Relaxed surfaces of Hf10Si8Ge4SbTe (Pmm2)

Miller indices refer to the conventional cell with roughly a = 3.7 Å, b = 3.7 Å, c = 30.8 Å. A slab's termination, or an adsorbate's site, needn't be the most stable one. Unless it was free, the lattice is the bulk crystal's, which may come from another functional.

A (001) slab (4 Ge, 10 Hf, 1 Sb, 8 Si and 1 Te atoms), relaxed in r2SCAN with the first 16 atoms held:
24
Lattice="3.7343 0 0 0 3.7434 0 0 0 43.6584" pbc="T T F"
Hf 0 0 13.001
Si 1.867 1.872 13.769
Si 0 1.872 15.3
Hf 1.867 0 15.929
Hf 0 1.872 17.992
Si 1.867 0 18.629
Si 0 0 20.182
Hf 1.867 1.872 20.818
Hf 0 0 22.874
Si 1.867 1.872 23.512
Si 0 1.872 25.064
Hf 1.867 0 25.7
Hf 0 1.872 27.763
Si 1.867 0 28.395
Si 0 0 29.931
Hf 1.867 1.872 30.685
Te 0 0 7.351
Hf 1.867 1.872 8.711
Ge 1.867 0 10.827
Ge 0 1.872 10.818
Ge 1.867 0 32.887
Ge 0 1.872 32.869
Hf 0 0 35.039
Sb 1.867 1.872 36.28

A (111) slab (16 Ge, 40 Hf, 4 Sb, 32 Si and 4 Te atoms), relaxed in r2SCAN with the first 37 atoms held:
96
Lattice="5.2875 0 0 2.6373 30.8503 0 0 0 25.5384" pbc="T T F"
Hf 5.294 29.379 10.804
Hf 5.3 0.578 10.98
Si 2.657 1.213 11.035
Ge 3.975 19.307 11.264
Ge 6.619 19.316 11.265
Si 5.3 7.608 11.585
Hf 2.657 8.36 11.649
Si 3.975 23.769 11.648
Hf 6.619 24.395 11.702
Hf 3.975 26.451 11.879
Si 6.619 27.085 11.933
Hf 5.3 12.679 12.021
Sb 2.657 13.813 12.119
Te 5.3 15.884 12.297
Hf 2.657 17.087 12.4
Si 1.338 2.646 12.485
Hf 3.982 3.28 12.539
Hf 1.338 5.335 12.716
Si 3.982 5.965 12.77
Hf 5.3 21.365 12.768
Si 2.657 22.129 12.834
Ge 1.338 10.417 13.153
Ge 3.982 10.436 13.155
Si 5.3 28.519 13.383
Hf 2.657 29.153 13.438
Hf 2.663 0.351 13.614
Si 5.307 0.986 13.669
Ge 3.982 19.09 13.899
Ge 6.626 19.081 13.898
Si 2.663 7.381 14.219
Hf 5.307 8.133 14.284
Si 6.626 23.542 14.282
Hf 3.982 24.169 14.336
Hf 6.626 26.224 14.513
Si 3.982 26.859 14.567
Hf 2.663 12.452 14.655
Sb 5.307 13.586 14.753
Si 2.656 22.662 7.538
Hf 5.302 21.883 7.776
Ge 1.344 10.767 7.952
Ge 3.943 10.773 7.988
Si 5.327 28.996 8.009
Si 5.326 1.448 8.291
Hf 2.624 29.633 8.338
Hf 2.624 0.763 8.482
Sb 5.302 13.379 8.462
Ge 3.967 19.546 8.621
Ge 6.588 19.537 8.55
Si 6.587 24.112 8.817
Si 2.667 7.737 8.865
Hf 5.307 8.568 9.112
Hf 3.947 24.578 9.146
Si 3.941 27.292 9.064
Hf 6.584 26.768 9.309
Te 2.656 16.089 9.416
Hf 2.66 12.87 9.471
Si 3.941 2.94 9.625
Hf 5.295 17.362 9.83
Si 1.28 6.153 9.924
Hf 1.295 3.43 9.956
Hf 3.929 5.614 10.153
Hf 2.645 21.656 10.182
Si 5.322 22.385 10.277
Ge 1.343 10.645 10.544
Ge 3.988 10.637 10.551
Si 2.679 28.721 10.788
Te 2.664 15.576 14.991
Si 3.948 2.38 15.07
Hf 1.326 3.045 15.149
Hf 5.308 16.847 15.066
Hf 3.969 5.083 15.315
Si 1.302 5.757 15.33
Hf 2.708 21.223 15.383
Si 5.361 21.883 15.646
Ge 3.998 10.198 15.888
Ge 1.392 10.194 15.985
Hf 5.339 28.857 16.017
Hf 0.044 0.191 16.196
Si 2.69 28.318 16.251
Si 2.682 0.678 16.53
Ge 6.654 18.988 16.511
Ge 4.027 18.997 16.624
Hf 2.701 7.783 16.765
Hf 6.679 23.993 16.823
Si 5.346 7.139 17.003
Si 3.992 23.299 17.018
Hf 4.015 25.973 17.002
Hf 5.303 12.35 17.175
Si 6.597 26.615 17.312
Hf 2.717 16.785 17.428
Hf 3.996 2.882 17.629
Si 1.291 2.191 17.834
Hf 1.368 4.855 17.78
Te 5.342 15.604 17.942
Sb 2.659 12.319 17.963
Si 3.952 5.52 18.102

A (113) slab (16 Ge, 40 Hf, 4 Sb, 32 Si and 4 Te atoms), relaxed in r2SCAN with the first 39 atoms held:
96
Lattice="5.2875 0 0 2.6244 31.7436 0 0 0 25.3642" pbc="T T F"
Hf 3.975 4.744 10.734
Hf 2.637 31.424 10.793
Si 1.332 5.357 10.892
Hf 5.288 21.204 10.886
Hf 3.962 26.367 10.853
Si 2.657 0.298 10.952
Si 6.606 26.983 11.012
Si 2.644 21.947 11.078
Hf 2.65 12.102 11.268
Sb 5.294 13.204 11.552
Ge 3.969 18.773 11.624
Ge 6.613 18.764 11.622
Ge 1.332 9.702 12.014
Ge 3.975 9.683 12.009
Te 2.65 15.217 12.071
Hf 5.294 16.385 12.373
Si 1.338 1.47 12.62
Si 5.3 6.513 12.556
Hf 2.657 7.244 12.744
Si 6.613 23.1 12.74
Si 5.288 28.156 12.68
Hf 3.982 2.087 12.779
Hf 2.644 28.773 12.839
Hf 3.969 23.709 12.897
Hf 1.338 4.084 13.294
Hf 2.65 20.543 13.446
Hf 6.613 25.707 13.413
Hf 5.288 30.764 13.353
Si 3.982 4.697 13.452
Si 2.644 31.381 13.512
Si 5.294 21.286 13.638
Si 3.969 26.323 13.572
Hf 5.3 11.441 13.828
Sb 2.657 12.544 14.112
Ge 3.975 18.104 14.181
Ge 6.619 18.112 14.184
Ge 1.338 9.023 14.569
Ge 3.982 9.042 14.573
Te 5.3 14.556 14.631
Si 1.384 2.815 7.405
Si 5.321 29.514 7.468
Si 6.627 24.43 7.552
Hf 3.964 3.394 7.833
Hf 2.62 30.062 7.884
Hf 3.929 24.994 7.967
Sb 2.651 12.895 8.139
Si 5.282 0.968 8.164
Si 3.982 6.037 8.234
Si 3.946 27.657 8.215
Hf 2.64 0.365 8.307
Hf 1.294 5.318 8.308
Si 5.252 22.623 8.354
Hf 6.586 27.047 8.373
Hf 2.605 21.963 8.509
Hf 5.287 12.712 8.876
Ge 3.923 19.434 8.928
Ge 6.611 19.435 9.007
Te 5.301 15.87 9.225
Ge 1.302 10.242 9.422
Ge 3.917 10.25 9.407
Si 2.606 7.209 9.817
Hf 2.652 17.089 9.864
Si 4.01 2.092 10.092
Hf 1.345 2.728 10.223
Hf 5.255 7.817 10.171
Si 4 23.721 10.241
Si 2.67 28.782 10.152
Hf 5.291 29.425 10.275
Hf 6.62 24.37 10.351
Si 2.628 5.835 15.047
Hf 2.658 15.73 14.976
Hf 5.305 6.563 15.244
Hf 1.386 1.351 15.266
Hf 5.321 28.078 15.329
Si 4.024 0.787 15.427
Hf 6.67 23.046 15.366
Si 4.026 22.447 15.509
Si 2.675 27.479 15.478
Hf 4.012 3.486 15.784
Hf 4.009 25.087 15.845
Hf 2.689 30.118 15.771
Hf 5.292 19.943 15.899
Si 1.368 3.898 16.187
Si 6.596 25.625 16.234
Si 5.274 30.666 16.173
Hf 2.682 10.788 16.312
Si 2.65 20.702 16.276
Ge 3.99 17.602 16.771
Ge 6.62 17.609 16.837
Sb 5.325 11.363 17.083
Ge 1.355 8.383 17.218
Ge 3.988 8.396 17.159
Hf 5.327 15.255 17.272
Hf 2.659 5.924 17.598
Te 2.68 14.156 17.612
Si 5.302 5.126 17.69

A (112) slab (16 Ge, 40 Hf, 4 Sb, 32 Si and 4 Te atoms), relaxed in r2SCAN with the first 39 atoms held:
96
Lattice="5.2875 0 0 -0.0129 31.1883 0 0 0 25.0733" pbc="T T F"
Si 1.338 2.057 10.848
Hf 3.982 2.684 10.956
Ge 1.332 18.771 11.04
Ge 3.975 18.762 11.039
Hf 0.013 12.093 11.233
Hf 1.338 4.717 11.305
Si 2.65 28.21 11.323
Si 3.982 5.34 11.413
Sb 2.657 13.215 11.426
Hf 0.006 28.837 11.431
Te 0.013 15.263 11.778
Si 3.975 23.175 11.798
Hf 2.65 30.863 11.779
Si 0.019 0.303 11.887
Hf 1.332 23.795 11.905
Hf 2.657 16.453 11.983
Ge 1.338 9.744 12.17
Ge 3.982 9.763 12.173
Hf 3.975 25.828 12.254
Si 1.332 26.455 12.362
Hf 0.013 20.685 12.711
Si 2.657 21.441 12.841
Si 2.663 6.629 12.976
Hf 0.019 7.373 13.104
Si 3.988 1.609 13.453
Hf 1.344 2.236 13.561
Ge 1.338 18.314 13.644
Ge 3.982 18.323 13.646
Hf 2.663 11.645 13.838
Hf 3.988 4.269 13.911
Si 0.013 27.761 13.928
Si 1.344 4.892 14.018
Sb 0.019 12.767 14.031
Hf 2.657 28.388 14.036
Te 2.663 14.815 14.384
Si 1.338 22.727 14.404
Hf 0.013 30.415 14.385
Hf 3.982 23.347 14.51
Si 2.657 31.043 14.493
Si 2.656 22.421 7.609
Si 2.682 7.45 7.697
Hf 0.013 21.62 7.783
Sb 0.011 12.69 7.982
Si 4.009 2.533 8.135
Hf 0.03 8.161 8.124
Ge 1.296 19.214 8.357
Ge 3.966 19.217 8.423
Hf 1.308 3.094 8.48
Si 1.307 5.745 8.59
Si 0.024 28.708 8.612
Hf 3.958 5.167 8.787
Hf 2.663 12.561 8.775
Te 2.65 15.695 8.884
Si 2.638 0.749 9.049
Si 1.3 23.755 9.01
Hf 2.61 29.283 8.969
Hf 5.28 0.164 9.24
Hf 0.002 16.942 9.443
Hf 3.946 24.195 9.374
Ge 1.334 10.194 9.513
Ge 4.009 10.211 9.476
Si 3.938 26.909 9.511
Hf 1.289 26.368 9.716
Hf 2.645 21.192 10.158
Si 0.034 21.912 10.315
Si 0.045 7.018 10.417
Hf 2.658 7.759 10.519
Hf 0.022 16.014 14.622
Ge 3.991 9.28 14.715
Ge 1.344 9.269 14.807
Hf 1.329 25.4 14.854
Si 3.951 26.042 14.935
Hf 2.702 20.341 15.3
Si 0.069 20.966 15.621
Hf 2.731 6.855 15.665
Si 0.085 6.158 15.804
Hf 4.031 1.748 16.096
Ge 1.362 18.042 16.241
Si 1.38 1.153 16.293
Ge 4.016 18.043 16.342
Hf 1.396 3.823 16.366
Hf 0.011 11.162 16.357
Hf 0.037 27.905 16.571
Si 3.996 4.408 16.723
Si 2.681 27.316 16.763
Hf 2.704 15.764 16.948
Hf 2.691 29.973 16.852
Hf 1.383 22.973 16.97
Si 3.984 22.263 17.109
Ge 4.095 8.766 17.213
Si -0.01 30.553 17.198
Sb 2.646 11.519 17.333
Hf 3.998 24.927 17.295
Ge 1.41 8.77 17.389
Te 0.045 14.627 17.379
Si 1.292 25.539 17.671

A (113) slab (16 Ge, 40 Hf, 4 Sb, 32 Si and 4 Te atoms), relaxed in r2SCAN with the first 36 atoms held:
96
Lattice="5.2875 0 0 2.6244 31.7436 0 0 0 25.0497" pbc="T T F"
Ge 1.332 9.702 10.806
Ge 3.975 9.683 10.801
Te 2.65 15.217 10.864
Hf 5.294 16.385 11.165
Si 5.3 6.513 11.348
Si 1.338 1.47 11.412
Hf 2.657 7.244 11.537
Si 6.613 23.1 11.533
Si 5.288 28.156 11.472
Hf 3.982 2.087 11.571
Hf 2.644 28.773 11.631
Hf 3.969 23.709 11.69
Hf 1.338 4.084 12.086
Hf 5.288 30.764 12.145
Si 3.982 4.697 12.245
Hf 2.65 20.543 12.238
Hf 6.613 25.707 12.205
Si 2.644 31.381 12.304
Si 5.294 21.286 12.43
Si 3.969 26.323 12.364
Hf 5.3 11.441 12.62
Sb 2.657 12.544 12.904
Ge 3.975 18.104 12.974
Ge 6.619 18.112 12.976
Ge 1.338 9.023 13.361
Ge 3.982 9.042 13.366
Te 5.3 14.556 13.424
Hf 2.657 15.725 13.725
Si 2.663 5.853 13.908
Si 3.988 0.81 13.972
Si 2.65 27.496 14.032
Hf 1.344 1.426 14.131
Hf 5.307 6.583 14.097
Si 3.975 22.439 14.093
Hf 6.619 23.048 14.25
Hf 5.294 28.112 14.191
Sb 2.646 12.9 6.93
Hf 5.285 12.73 7.681
Ge 6.526 19.51 7.933
Te 5.286 15.918 7.991
Ge 3.872 19.637 7.968
Ge 1.326 10.24 8.207
Ge 3.956 10.239 8.181
Si 2.667 7.092 8.69
Hf 2.631 17.155 8.657
Si 4.006 2.168 8.752
Si 2.665 28.867 8.817
Si 3.971 23.803 8.884
Hf 1.306 2.713 9.138
Hf 5.306 7.856 9.059
Hf 5.249 29.419 9.209
Hf 6.578 24.354 9.277
Si 2.635 0.315 9.505
Si 1.286 5.355 9.487
Hf 3.932 4.747 9.619
Si 2.605 21.941 9.607
Si 6.579 27.009 9.573
Hf 5.257 21.317 9.745
Hf 3.928 26.402 9.719
Hf 2.613 31.459 9.658
Hf 2.656 12.083 10.015
Sb 5.299 13.273 10.349
Ge 3.962 18.802 10.418
Ge 6.617 18.801 10.414
Hf 3.974 3.429 14.635
Si 1.306 4.078 14.743
Hf 2.638 30.117 14.711
Hf 5.301 19.946 14.774
Hf 3.954 25.063 14.775
Si 5.259 30.757 14.831
Si 2.627 20.697 14.938
Si 6.578 25.703 14.891
Hf 2.666 10.776 15.106
Ge 3.982 17.488 15.64
Ge 6.634 17.478 15.655
Sb 5.31 11.33 15.901
Ge 1.37 8.361 16.034
Ge 3.97 8.38 15.996
Hf 5.305 15.183 16.082
Te 2.662 14.032 16.325
Hf 2.691 5.817 16.493
Hf 4 0.754 16.614
Si 5.337 5.175 16.639
Hf 3.995 22.41 16.718
Hf 2.654 27.439 16.679
Si 1.353 0.143 16.764
Si 5.298 26.844 16.83
Si 6.646 21.825 16.874
Hf 1.371 2.805 17.016
Hf 2.646 19.394 17.143
Hf 5.306 29.486 17.102
Hf 6.631 24.46 17.177
Si 3.957 3.364 17.439
Si 2.603 30.031 17.519
Si 5.285 20.032 17.619
Si 3.932 24.985 17.586

A (112) slab (16 Ge, 40 Hf, 4 Sb, 32 Si and 4 Te atoms), relaxed in r2SCAN with the first 42 atoms held:
96
Lattice="5.2875 0 0 -0.0129 31.1883 0 0 0 25.2874" pbc="T T F"
Hf 1.332 3.132 10.691
Ge 1.325 19.21 10.774
Ge 3.969 19.219 10.776
Hf 3.975 5.165 11.041
Hf 2.65 12.541 10.968
Si 1.332 5.789 11.148
Si 0 28.658 11.058
Sb 0.006 13.663 11.161
Hf 2.644 29.285 11.166
Hf 0.013 0.123 11.515
Te 2.65 15.712 11.514
Si 1.325 23.623 11.533
Si 2.657 0.751 11.623
Hf 3.969 24.243 11.64
Hf 0.006 16.901 11.718
Ge 1.332 10.211 11.909
Ge 3.975 10.192 11.905
Hf 1.325 26.276 11.99
Si 3.969 26.904 12.098
Hf 2.65 21.133 12.446
Si 0.006 21.89 12.576
Si 0.013 7.077 12.711
Hf 2.657 7.821 12.839
Si 1.338 2.057 13.189
Hf 3.982 2.684 13.297
Ge 1.332 18.771 13.381
Ge 3.975 18.762 13.38
Hf 1.338 4.717 13.646
Hf 0.013 12.093 13.574
Si 2.65 28.21 13.664
Si 3.982 5.34 13.753
Sb 2.657 13.215 13.767
Hf 0.006 28.837 13.772
Te 0.013 15.263 14.119
Si 3.975 23.175 14.139
Hf 2.65 30.863 14.12
Si 0.019 0.303 14.228
Hf 1.332 23.795 14.245
Hf 2.657 16.453 14.324
Ge 1.338 9.744 14.511
Ge 3.982 9.763 14.514
Hf 3.975 25.828 14.595
Si 0.03 7.895 7.435
Sb 2.653 13.158 7.736
Si 1.365 2.973 7.879
Hf 2.664 8.605 7.86
Hf 3.951 3.531 8.244
Si 3.944 6.186 8.322
Ge 1.249 19.759 8.251
Ge 3.883 19.851 8.268
Si 2.671 29.142 8.352
Hf 1.309 5.608 8.524
Hf 0.013 13.015 8.512
Te -0.005 16.169 8.597
Hf 5.255 29.721 8.699
Si 5.284 1.185 8.784
Si 3.97 24.097 8.838
Hf 2.638 0.602 8.981
Ge 3.96 10.649 9.222
Ge 1.345 10.652 9.227
Hf 2.63 17.451 9.152
Hf 1.29 24.682 9.182
Si 1.296 27.352 9.263
Hf 3.933 26.76 9.456
Si 2.603 22.3 9.712
Hf 5.257 21.689 9.902
Si 2.684 7.465 10.153
Hf 0.01 8.208 10.255
Si 4.002 2.47 10.619
Si 1.306 26.489 14.667
Hf 0.012 20.744 15.023
Si 2.627 21.506 15.124
Hf 0.076 7.312 15.402
Si 2.719 6.61 15.533
Hf 1.378 2.201 15.832
Si 4.014 1.606 16.023
Hf 4.031 4.276 16.104
Hf 2.651 11.638 16.11
Ge 1.343 18.359 16.11
Ge 3.978 18.37 16.088
Hf 2.669 28.36 16.305
Si 1.343 4.861 16.458
Si 0.024 27.777 16.501
Hf 0.04 30.428 16.588
Hf 0.008 16.12 16.712
Hf 3.998 23.355 16.757
Si 2.624 31.007 16.935
Ge 1.439 9.208 17.014
Si 1.36 22.784 16.96
Hf 1.355 25.433 17.046
Ge 4.039 9.239 17.077
Sb 0 11.962 17.111
Te 2.647 14.937 17.064
Hf 2.648 20.39 17.431
Si 3.944 25.992 17.408
Si -0.001 21.061 17.852

A (111) slab (16 Ge, 40 Hf, 4 Sb, 32 Si and 4 Te atoms), relaxed in r2SCAN with the first 38 atoms held:
96
Lattice="5.2875 0 0 2.6373 30.8503 0 0 0 25.2168" pbc="T T F"
Hf 5.3 0.578 10.595
Si 2.657 1.213 10.65
Ge 3.975 19.307 10.879
Ge 6.619 19.316 10.88
Si 5.3 7.608 11.2
Hf 2.657 8.36 11.264
Si 3.975 23.769 11.263
Hf 6.619 24.395 11.317
Hf 3.975 26.451 11.494
Si 6.619 27.085 11.548
Hf 5.3 12.679 11.636
Sb 2.657 13.813 11.733
Te 5.3 15.884 11.912
Hf 2.657 17.087 12.015
Si 1.338 2.646 12.1
Hf 3.982 3.28 12.154
Hf 1.338 5.335 12.331
Si 3.982 5.965 12.385
Hf 5.3 21.365 12.383
Si 2.657 22.129 12.449
Ge 1.338 10.417 12.768
Ge 3.982 10.436 12.77
Si 5.3 28.519 12.998
Hf 2.657 29.153 13.053
Hf 2.663 0.351 13.229
Si 5.307 0.986 13.284
Ge 3.982 19.09 13.514
Ge 6.626 19.081 13.513
Si 2.663 7.381 13.834
Hf 5.307 8.133 13.898
Si 6.626 23.542 13.897
Hf 3.982 24.169 13.951
Hf 6.626 26.224 14.128
Si 3.982 26.859 14.182
Hf 2.663 12.452 14.27
Sb 5.307 13.586 14.367
Te 2.663 15.657 14.546
Hf 5.307 16.86 14.649
Ge 1.347 10.762 7.548
Ge 3.943 10.778 7.631
Si 5.34 28.978 7.635
Si 5.331 1.437 7.906
Hf 2.634 29.622 7.951
Hf 2.629 0.747 8.101
Sb 5.303 13.379 8.074
Ge 3.885 19.622 8.324
Ge 6.52 19.766 8.334
Si 2.665 7.735 8.485
Si 6.628 24.01 8.537
Hf 5.307 8.566 8.725
Si 3.951 27.283 8.69
Hf 3.947 24.616 8.828
Hf 6.592 26.71 8.931
Te 2.645 16.106 9.015
Hf 2.66 12.874 9.082
Si 3.942 2.935 9.236
Hf 5.282 17.42 9.406
Si 1.276 6.149 9.54
Hf 1.294 3.426 9.568
Si 5.262 22.292 9.558
Hf 3.929 5.61 9.767
Hf 2.627 21.705 9.805
Ge 1.342 10.646 10.147
Ge 3.988 10.637 10.182
Si 2.687 28.709 10.4
Hf 5.309 29.375 10.428
Si 3.945 2.383 14.684
Hf 1.323 3.048 14.764
Hf 3.97 5.089 14.93
Si 1.302 5.764 14.944
Hf 2.664 21.179 14.988
Si 5.277 21.954 15.02
Ge 1.372 10.186 15.585
Ge 3.986 10.179 15.56
Hf 5.329 28.866 15.631
Hf 0.042 0.2 15.811
Si 2.68 28.335 15.867
Si 2.679 0.685 16.143
Ge 3.996 18.854 16.278
Ge 6.631 18.858 16.258
Hf 2.699 7.788 16.38
Hf 6.651 23.933 16.496
Si 5.342 7.156 16.624
Hf 4.015 26.03 16.628
Si 4.014 23.376 16.745
Hf 5.313 12.36 16.791
Si 6.604 26.62 16.923
Hf 2.668 16.587 17.1
Hf 3.995 2.886 17.244
Hf 1.366 4.862 17.393
Sb 2.664 13.201 17.384
Hf 5.298 21.014 17.403
Si 1.291 2.199 17.453
Te 5.309 15.553 17.523
Si 3.952 5.525 17.711
Si 2.65 21.73 17.772

A (110) slab (16 Ge, 40 Hf, 4 Sb, 32 Si and 4 Te atoms), relaxed in r2SCAN with the first 48 atoms held:
96
Lattice="5.2875 0 0 0 30.7368 0 0 0 24.2532" pbc="T T F"
Hf 0.013 1.035 10.144
Si 2.657 1.672 10.144
Si 0.013 8.091 10.144
Hf 2.657 8.845 10.144
Hf 0.013 13.18 10.144
Sb 2.657 14.319 10.144
Te 0.013 16.397 10.144
Hf 2.657 17.604 10.144
Hf 0.013 21.898 10.144
Si 2.657 22.666 10.144
Si 0.013 29.079 10.144
Hf 2.657 29.715 10.144
Si 1.338 3.224 11.466
Hf 3.982 3.86 11.466
Hf 1.338 5.923 11.466
Si 3.982 6.556 11.466
Ge 1.338 11.024 11.466
Ge 3.982 11.043 11.466
Ge 1.338 19.72 11.466
Ge 3.982 19.729 11.466
Si 1.338 24.198 11.466
Hf 3.982 24.826 11.466
Hf 1.338 26.89 11.466
Si 3.982 27.526 11.466
Hf 2.663 1.035 12.788
Si 0.019 1.672 12.788
Si 2.663 8.091 12.788
Hf 0.019 8.845 12.788
Hf 2.663 13.18 12.788
Sb 0.019 14.319 12.788
Te 2.663 16.397 12.788
Hf 0.019 17.604 12.788
Hf 2.663 21.898 12.788
Si 0.019 22.666 12.788
Si 2.663 29.079 12.788
Hf 0.019 29.715 12.788
Si 3.988 3.224 14.109
Hf 1.344 3.86 14.109
Hf 3.988 5.923 14.109
Si 1.344 6.556 14.109
Ge 1.344 11.043 14.109
Ge 3.988 11.024 14.109
Ge 1.344 19.729 14.109
Ge 3.988 19.72 14.109
Si 3.988 24.198 14.109
Hf 1.344 24.826 14.109
Hf 3.988 26.89 14.109
Si 1.344 27.526 14.109
Sb 0.012 14.167 7.086
Te 2.653 16.534 7.161
Si 0.037 1.663 7.387
Si 2.662 8.005 7.427
Si 0.02 22.745 7.424
Si 2.681 29.087 7.387
Hf 2.622 0.998 7.637
Hf 2.656 13.304 7.629
Hf 5.266 29.752 7.637
Hf 0.015 8.793 7.707
Hf 0.005 17.522 7.67
Hf 2.66 21.964 7.708
Si 3.935 3.267 8.588
Si 1.293 6.474 8.607
Si 3.938 24.277 8.605
Si 1.29 27.484 8.586
Ge 1.309 11.054 8.679
Ge 3.977 11.05 8.697
Ge 1.329 19.717 8.698
Ge 3.965 19.715 8.668
Hf 1.289 3.777 8.875
Hf 3.939 5.966 8.893
Hf 1.296 24.784 8.894
Hf 3.932 26.972 8.874
Hf 0.062 1.101 15.381
Hf 2.721 8.772 15.408
Hf 0.021 13.159 15.373
Hf 2.677 17.719 15.414
Hf 0.052 22.013 15.387
Hf 2.705 29.646 15.383
Si 0.084 8.109 15.634
Si 2.702 1.623 15.664
Te 0.025 16.393 15.684
Si 2.71 22.569 15.679
Si 0.058 29.12 15.661
Sb 2.66 13.62 16.325
Hf 4.022 3.903 16.611
Hf 1.396 5.89 16.612
Hf 4.026 24.848 16.613
Hf 1.376 26.841 16.609
Ge 1.385 10.927 16.707
Ge 4.074 10.922 16.662
Ge 4.079 19.817 16.681
Ge 1.445 19.963 16.687
Si 1.316 3.233 16.863
Si 3.992 6.567 16.865
Si 1.342 24.18 16.856
Si 3.958 27.507 16.864

A (110) slab (16 Ge, 40 Hf, 4 Sb, 32 Si and 4 Te atoms), relaxed in r2SCAN with the first 36 atoms held:
96
Lattice="5.2875 0 0 0 30.7368 0 0 0 25.575" pbc="T T F"
Si 1.338 3.224 11.466
Hf 3.982 3.86 11.466
Hf 1.338 5.923 11.466
Si 3.982 6.556 11.466
Ge 1.338 11.024 11.466
Ge 3.982 11.043 11.466
Ge 1.338 19.72 11.466
Ge 3.982 19.729 11.466
Si 1.338 24.198 11.466
Hf 3.982 24.826 11.466
Hf 1.338 26.89 11.466
Si 3.982 27.526 11.466
Hf 2.663 1.035 12.788
Si 0.019 1.672 12.788
Si 2.663 8.091 12.788
Hf 0.019 8.845 12.788
Hf 2.663 13.18 12.788
Sb 0.019 14.319 12.788
Te 2.663 16.397 12.788
Hf 0.019 17.604 12.788
Hf 2.663 21.898 12.788
Si 0.019 22.666 12.788
Si 2.663 29.079 12.788
Hf 0.019 29.715 12.788
Si 3.988 3.224 14.109
Hf 1.344 3.86 14.109
Hf 3.988 5.923 14.109
Si 1.344 6.556 14.109
Ge 1.344 11.043 14.109
Ge 3.988 11.024 14.109
Ge 1.344 19.729 14.109
Ge 3.988 19.72 14.109
Si 3.988 24.198 14.109
Hf 1.344 24.826 14.109
Hf 3.988 26.89 14.109
Si 1.344 27.526 14.109
Si 0.059 1.654 7.411
Si 2.712 29.077 7.416
Si 2.667 8.028 7.47
Hf 2.644 0.987 7.678
Hf 0.006 29.745 7.672
Hf 0.022 8.782 7.758
Si 3.956 3.263 8.593
Si 1.309 6.465 8.615
Si 1.319 27.476 8.604
Ge 1.329 11.057 8.744
Si 3.992 24.202 8.73
Ge 3.981 11.056 8.8
Hf 1.31 3.773 8.882
Hf 3.954 5.967 8.906
Ge 1.247 19.809 8.878
Ge 3.874 19.971 8.886
Hf 3.961 26.926 8.892
Hf 1.311 24.831 8.967
Sb 2.642 13.878 9.609
Te 5.286 16.458 9.902
Si 2.625 22.575 9.893
Hf 0.032 1.025 10.168
Si 2.698 1.696 10.191
Si 0.048 8.055 10.206
Hf 2.66 8.81 10.2
Hf 5.285 13.182 10.227
Hf 2.639 17.71 10.167
Hf 5.278 22.01 10.191
Si 0.057 29.041 10.186
Hf 2.68 29.718 10.163
Hf 0.062 1.109 15.381
Hf 2.714 8.75 15.421
Hf 0.026 21.944 15.4
Si 2.64 22.717 15.366
Hf 2.696 29.656 15.379
Hf 0.027 13.141 15.472
Sb 2.667 14.388 15.455
Te 0.025 16.316 15.516
Hf 2.669 17.582 15.477
Si 0.075 8.083 15.613
Si 2.699 1.627 15.66
Si 0.047 29.145 15.659
Hf 4.023 3.896 16.61
Hf 1.393 5.882 16.607
Hf 1.379 26.917 16.618
Hf 4.015 24.818 16.663
Ge 1.385 10.907 16.753
Ge 4.043 10.915 16.776
Si 1.316 3.23 16.866
Si 3.993 6.556 16.856
Ge 1.358 19.765 16.887
Ge 3.995 19.772 16.87
Si 3.967 27.532 16.859
Si 1.377 24.286 16.96
Hf 2.663 22.002 17.827
Hf 2.678 13.161 17.896
Hf 0.026 17.66 17.883
Si 0.013 22.74 18.129
Te 2.667 16.51 18.456
Sb 0.026 13.171 18.689
